Relaxed crystal structures

WTe2I (Pmmn), relaxed in r2SCAN+rVV10:
{"group": "Pmmn", "origin": 2, "cell": {"a": 3.5, "b": 21.769, "c": 6.238}, "sites": [["W", "4e", 0.25, 0.0047, 0.1779], ["Te", "4e", 0.25, 0.0677, 0.5733], ["Te", "4e", 0.25, 0.5957, 0.9162], ["I", "2a", 0.25, 0.25, 0.3438], ["I", "2a", 0.25, 0.25, 0.8411]]}

CsW2O6 (Fd-3m), relaxed in r2SCAN+rVV10:
{"group": "Fd-3m", "origin": 2, "cell": {"a": 10.302}, "sites": [["Cs", "8b", 0.375, 0.375, 0.375], ["W", "16c", 0, 0, 0], ["O", "48f", 0.3103, 0.125, 0.125]]}

Sr2AlWO6 (Fm-3m), relaxed in r2SCAN+rVV10:
{"group": "Fm-3m", "cell": {"a": 7.725}, "sites": [["Sr", "8c", 0.25, 0.25, 0.25], ["Al", "4b", 0.5, 0.5, 0.5], ["W", "4a", 0, 0, 0], ["O", "24e", 0.2541, 0, 0]]}

KSrHfWO6 (F-43m), relaxed in r2SCAN+rVV10:
{"group": "F-43m", "cell": {"a": 8.033}, "sites": [["K", "4c", 0.25, 0.25, 0.25], ["Sr", "4d", 0.75, 0.75, 0.75], ["Hf", "4b", 0.5, 0.5, 0.5], ["W", "4a", 0, 0, 0], ["O", "24f", 0.2425, 0, 0]]}

K3SrHf2W2O12 (P-4m2), relaxed in r2SCAN+rVV10:
{"group": "P-4m2", "cell": {"a": 5.67, "c": 8.016}, "sites": [["Sr", "1a", 0, 0, 0], ["K", "1b", 0.5, 0.5, 0], ["K", "1c", 0.5, 0.5, 0.5], ["K", "1d", 0, 0, 0.5], ["W", "2g", 0, 0.5, 0.2501], ["Hf", "2g", 0, 0.5, 0.7481], ["O", "2g", 0, 0.5, 0.4888], ["O", "2g", 0, 0.5, 0.0066], ["O", "8l", 0.2377, 0.255, 0.2442]]}

LiMgTiWO6 (R3), relaxed in r2SCAN+rVV10:
{"group": "R3", "cell": {"a": 5.092, "c": 13.619}, "sites": [["Li", "3a", 0, 0, 0.285], ["Mg", "3a", 0, 0, 0.7916], ["Ti", "3a", 0, 0, 0.0007], ["W", "3a", 0, 0, 0.4979], ["O", "9b", 0.0435, 0.345, 0.0738], ["O", "9b", 0.658, 0.9457, 0.5706]]}

LiCaTiWO6 (R3), relaxed in r2SCAN+rVV10:
{"group": "R3", "cell": {"a": 5.343, "c": 13.286}, "sites": [["Li", "3a", 0, 0, 0.287], ["Ca", "3a", 0, 0, 0.7621], ["Ti", "3a", 0, 0, 0.0061], ["W", "3a", 0, 0, 0.5079], ["O", "9b", 0.0982, 0.3413, 0.0871], ["O", "9b", 0.6696, 0.9234, 0.5881]]}

LiZnTiWO6 (R3), relaxed in r2SCAN+rVV10:
{"group": "R3", "cell": {"a": 5.115, "c": 13.545}, "sites": [["Li", "3a", 0, 0, 0.285], ["Zn", "3a", 0, 0, 0.7639], ["Ti", "3a", 0, 0, -0.0054], ["W", "3a", 0, 0, 0.5003], ["O", "9b", 0.047, 0.3452, 0.0747], ["O", "9b", 0.6654, 0.9499, 0.5745]]}

KBaSr2Sc2W2O12 (P-4m2), relaxed in r2SCAN+rVV10:
{"group": "P-4m2", "cell": {"a": 5.687, "c": 8.049}, "sites": [["K", "1a", 0, 0, 0], ["Sr", "1b", 0.5, 0.5, 0], ["Ba", "1c", 0.5, 0.5, 0.5], ["Sr", "1d", 0, 0, 0.5], ["W", "2g", 0, 0.5, 0.2465], ["Sc", "2g", 0, 0.5, 0.7522], ["O", "2g", 0, 0.5, 0.491], ["O", "2g", 0, 0.5, 0.0101], ["O", "8l", 0.2423, 0.2612, 0.2519]]}

LiZnTiWO6 (R3), relaxed in r2SCAN+rVV10:
{"group": "R3", "cell": {"a": 5.103, "c": 13.807}, "sites": [["Zn", "3a", 0, 0, 0.36], ["Ti", "3a", 0, 0, 0.1457], ["Li", "3a", 0, 0, 0.643], ["W", "3a", 0, 0, 0.8544], ["O", "9b", 0.3163, 0.0264, 0.2479], ["O", "9b", 0.6846, 0.9883, 0.7584]]}

LiZnTiWO6 (P-1), relaxed in r2SCAN+rVV10:
{"group": "P-1", "cell": {"a": 9.993, "b": 5.006, "c": 5.559, "alpha": 63.4, "beta": 118.33, "gamma": 119.04}, "sites": [["W", "2i", 0.8472, 0.8604, 0.9643], ["Ti", "2i", 0.3269, 0.8599, 0.9418], ["Li", "2i", 0.9337, 0.6597, 0.5672], ["Zn", "2i", 0.4273, 0.6467, 0.5863], ["O", "2i", 0.0397, 0.7451, 0.2665], ["O", "2i", 0.5362, 0.7761, 0.2387], ["O", "2i", 0.8643, 0.044, 0.2287], ["O", "2i", 0.3594, 0.0312, 0.2463], ["O", "2i", 0.7185, 0.4414, 0.2173], ["O", "2i", 0.2175, 0.4187, 0.2301]]}
